Relaxed structures: Im-3m Nb(111) on P63/mmc Ru(0001)

1 cell of Nb(111) on 3 of Ru(0001), with [1-10] along [1-100]; the film is strained by +0.4% and +0.4% in the plane and −0.5% along its normal. The learned potential PET-MAD placed the film on the substrate, for up to three pairs of terminations. DFT then relaxed up to 6 Å on each side of the interface, with the rest of the substrate held and the rest of the film rigid, and the same atoms of each slab alone.

The strained slab of Im-3m Nb(111) alone (Nb13), relaxed in r2SCAN+rVV10:
13
Lattice="0 4.6751 0 -4.0487 -2.3375 0 0 0 24" pbc="T T F"
Nb -2.724 1.55 6.681
Nb -1.367 -0.778 7.364
Nb -0.026 1.544 8.16
Nb -2.722 1.55 9.229
Nb -1.369 -0.784 10.111
Nb -0.023 1.546 11.066
Nb -2.709 1.567 12
Nb -1.361 -0.77 12.939
Nb -0.012 1.568 13.893
Nb -2.71 1.57 14.804
Nb -1.357 -0.769 15.861
Nb -0.007 1.566 16.666
Nb -2.71 1.572 17.355
